Relaxed structures from a DFT study of P at the coherent interface of Rh(111) with Ru(0001)

They can include metastable forms and reference structures, such as a clean host or a free molecule. Learned potentials proposed many of the starting structures, and made any amorphous part.

A slab (PRh84Ru48), relaxed in r2SCAN with the first 24 atoms held:
133
Lattice="8.0618 4.6545 0 -8.0618 4.6545 0 0 0 34.64" pbc="T T F"
Ru -0.002 0.003 12.831
Ru -4.033 2.33 12.831
Ru -1.346 2.33 12.831
Ru 1.341 2.33 12.831
Ru 4.029 2.33 12.831
Ru -5.377 4.657 12.831
Ru -2.689 4.657 12.831
Ru -0.002 4.657 12.831
Ru 2.685 4.657 12.831
Ru 5.372 4.657 12.831
Ru -1.346 6.984 12.831
Ru 1.341 6.984 12.831
Rh -2.69 1.555 14.995
Rh -0.002 1.554 14.995
Rh 2.685 1.555 14.995
Rh -6.721 3.882 14.995
Rh -4.033 3.881 14.995
Rh -1.346 3.881 14.995
Rh 1.341 3.881 14.995
Rh 4.029 3.881 14.995
Rh 6.716 3.882 14.995
Rh -2.689 6.209 14.995
Rh -0.002 6.209 14.995
Rh 2.685 6.209 14.995
Ru -2.688 1.555 6.505
Ru 0 1.555 6.505
Ru 2.687 1.555 6.505
Ru -6.719 3.882 6.505
Ru -4.031 3.882 6.505
Ru -1.344 3.882 6.505
Ru 1.343 3.882 6.505
Ru 4.03 3.882 6.505
Ru 6.718 3.882 6.505
Ru -2.688 6.209 6.505
Ru -0.001 6.209 6.505
Ru 2.687 6.209 6.505
Ru -0.001 0.003 8.566
Ru -4.032 2.33 8.566
Ru -1.345 2.33 8.566
Ru 1.342 2.33 8.566
Ru 4.03 2.33 8.566
Ru -5.376 4.657 8.566
Ru -2.689 4.657 8.566
Ru -0.001 4.657 8.566
Ru 2.686 4.657 8.566
Ru 5.373 4.657 8.566
Ru -1.345 6.985 8.566
Ru 1.342 6.984 8.566
Ru -2.69 1.554 10.712
Ru -0.003 1.554 10.712
Ru 2.684 1.554 10.712
Ru -6.721 3.881 10.712
Ru -4.034 3.881 10.712
Ru -1.347 3.881 10.712
Ru 1.341 3.881 10.712
Ru 4.028 3.881 10.712
Ru 6.715 3.881 10.712
Ru -2.69 6.208 10.712
Ru -0.003 6.208 10.712
Ru 2.684 6.208 10.712
Rh -2.69 3.099 17.223
Rh -0.003 3.098 17.224
Rh 2.683 3.098 17.224
Rh -6.722 5.426 17.22
Rh -4.035 5.426 17.224
Rh -1.347 5.426 17.225
Rh 1.34 5.427 17.223
Rh 4.027 5.426 17.225
Rh 6.716 5.426 17.224
Rh -2.691 7.753 17.223
Rh -0.003 7.755 17.224
Rh 2.683 7.754 17.224
Rh -1.349 2.318 19.415
Rh 1.338 2.318 19.42
Rh -5.38 4.645 19.42
Rh -2.693 4.645 19.415
Rh -0.005 4.646 19.415
Rh 2.681 4.646 19.415
Rh 5.368 4.644 19.415
Rh -4.037 6.972 19.415
Rh -1.35 6.972 19.415
Rh 1.338 6.973 19.415
Rh 4.026 6.973 19.415
Rh -0.006 9.3 19.42
Rh -0.004 1.537 21.615
Rh -4.036 3.864 21.612
Rh -1.348 3.864 21.608
Rh 1.337 3.867 21.612
Rh 4.021 3.864 21.608
Rh -5.384 6.191 21.614
Rh -2.697 6.191 21.608
Rh -0.007 6.196 21.608
Rh 2.68 6.196 21.608
Rh 5.37 6.191 21.608
Rh -1.352 8.519 21.612
Rh 1.337 8.523 21.614
Rh -2.709 3.093 23.797
Rh -0.012 3.085 23.819
Rh 2.681 3.085 23.818
Rh -6.727 5.413 23.832
Rh -4.039 5.416 23.817
Rh -1.353 5.413 23.814
Rh 1.335 5.399 23.797
Rh 4.022 5.413 23.814
Rh 6.708 5.416 23.818
Rh -2.684 7.747 23.796
Rh -0.007 7.738 23.818
Rh 2.676 7.738 23.819
Rh -1.361 2.313 25.97
Rh 1.335 2.302 26.007
Rh -5.389 4.639 26.007
Rh -2.7 4.636 25.992
Rh -0.005 4.633 25.993
Rh 2.676 4.632 25.992
Rh 5.371 4.635 25.992
Rh -4.033 6.967 25.971
Rh -1.351 6.968 25.993
Rh 1.335 6.954 25.97
Rh 4.021 6.968 25.993
Rh -0.003 9.294 26.006
Rh -1.352 3.855 28.137
Rh 4.015 3.854 28.138
Rh -2.704 6.183 28.138
Rh -0.01 6.19 28.138
Rh 2.675 6.19 28.137
Rh 5.368 6.183 28.138
Rh -0.04 1.548 28.248
Rh -4.006 3.837 28.151
Rh 1.332 3.9 28.151
Rh -5.359 6.201 28.248
Rh -1.392 8.491 28.152
Rh 1.333 8.479 28.248
P -6.732 5.408 29.826

A slab (PRh83Ru48), relaxed in r2SCAN with the first 24 atoms held:
132
Lattice="8.0618 4.6545 0 -8.0618 4.6545 0 0 0 34.64" pbc="T T F"
Ru -0.002 0.003 12.831
Ru -4.033 2.33 12.831
Ru -1.346 2.33 12.831
Ru 1.341 2.33 12.831
Ru 4.029 2.33 12.831
Ru -5.377 4.657 12.831
Ru -2.689 4.657 12.831
Ru -0.002 4.657 12.831
Ru 2.685 4.657 12.831
Ru 5.372 4.657 12.831
Ru -1.346 6.984 12.831
Ru 1.341 6.984 12.831
Rh -2.69 1.555 14.995
Rh -0.002 1.554 14.995
Rh 2.685 1.555 14.995
Rh -6.721 3.882 14.995
Rh -4.033 3.881 14.995
Rh -1.346 3.881 14.995
Rh 1.341 3.881 14.995
Rh 4.029 3.881 14.995
Rh 6.716 3.882 14.995
Rh -2.689 6.209 14.995
Rh -0.002 6.209 14.995
Rh 2.685 6.209 14.995
Ru -2.687 1.555 6.505
Ru -0.001 1.555 6.505
Ru 2.687 1.555 6.505
Ru -6.718 3.882 6.505
Ru -4.031 3.882 6.505
Ru -1.344 3.882 6.505
Ru 1.343 3.882 6.505
Ru 4.03 3.882 6.506
Ru 6.718 3.882 6.505
Ru -2.688 6.21 6.505
Ru 0 6.21 6.506
Ru 2.687 6.21 6.506
Ru -0.001 0.003 8.566
Ru -4.032 2.33 8.566
Ru -1.345 2.33 8.566
Ru 1.342 2.33 8.566
Ru 4.03 2.33 8.566
Ru -5.376 4.658 8.566
Ru -2.688 4.657 8.566
Ru -0.001 4.658 8.566
Ru 2.686 4.657 8.566
Ru 5.373 4.657 8.566
Ru -1.345 6.985 8.566
Ru 1.342 6.985 8.566
Ru -2.69 1.554 10.712
Ru -0.003 1.554 10.712
Ru 2.684 1.554 10.712
Ru -6.721 3.881 10.712
Ru -4.034 3.881 10.712
Ru -1.346 3.881 10.712
Ru 1.341 3.881 10.711
Ru 4.028 3.881 10.712
Ru 6.715 3.881 10.712
Ru -2.69 6.208 10.712
Ru -0.003 6.208 10.712
Ru 2.684 6.208 10.712
Rh -1.346 0.779 17.223
Rh 1.342 0.778 17.225
Rh -5.377 3.107 17.224
Rh -2.69 3.106 17.223
Rh -0.003 3.105 17.223
Rh 2.685 3.107 17.224
Rh 5.373 3.105 17.224
Rh -4.034 5.433 17.224
Rh -1.346 5.434 17.224
Rh 1.342 5.433 17.224
Rh 4.027 5.433 17.224
Rh -0.003 7.759 17.224
Rh -0.001 0.001 19.412
Rh -1.347 2.329 19.417
Rh 1.341 2.327 19.412
Rh 4.027 2.33 19.417
Rh -5.373 4.653 19.428
Rh -2.691 4.659 19.412
Rh -0.005 4.658 19.411
Rh 2.676 4.653 19.427
Rh 5.369 4.657 19.411
Rh -1.349 6.991 19.427
Rh 1.339 6.983 19.417
Rh 4.026 6.983 19.412
Rh -2.69 1.555 21.604
Rh -0.006 1.554 21.604
Rh 2.683 1.554 21.613
Rh -4.036 3.88 21.613
Rh -1.35 3.878 21.604
Rh 1.338 3.881 21.61
Rh 4.029 3.882 21.61
Rh 6.713 3.881 21.612
Rh -2.694 6.207 21.614
Rh -0.005 6.204 21.61
Rh 2.683 6.21 21.612
Rh 1.338 8.533 21.614
Rh -1.341 0.789 23.803
Rh 1.335 0.779 23.81
Rh -5.381 3.106 23.825
Rh -2.676 3.095 23.799
Rh -0.01 3.096 23.801
Rh 2.685 3.111 23.816
Rh 5.369 3.106 23.825
Rh -4.039 5.43 23.826
Rh -1.348 5.424 23.81
Rh 1.339 5.431 23.82
Rh 4.033 5.434 23.81
Rh -0.011 7.752 23.817
Rh -0.021 0.019 25.97
Rh -4 2.329 25.988
Rh 1.308 2.333 25.966
Rh 4.013 2.334 25.99
Rh -2.673 4.619 25.986
Rh -0.029 4.609 25.976
Rh -5.387 4.654 25.998
Rh 2.676 4.67 25.989
Rh 5.403 4.711 25.983
Rh -1.37 6.979 25.991
Rh 1.32 6.985 25.99
P -1.579 2.393 26.462
Rh -0.054 1.573 28.104
Rh 2.663 1.554 28.131
Rh 1.329 3.884 28.133
Rh 3.989 3.877 28.133
Rh 6.7 3.87 28.138
Rh -2.716 6.224 28.14
Rh -0.029 6.225 28.133
Rh 2.644 6.204 28.142
Rh 1.322 8.537 28.134
Rh -4.075 3.898 28.159
Rh -1.367 3.9 28.212
Rh 5.321 6.194 28.251
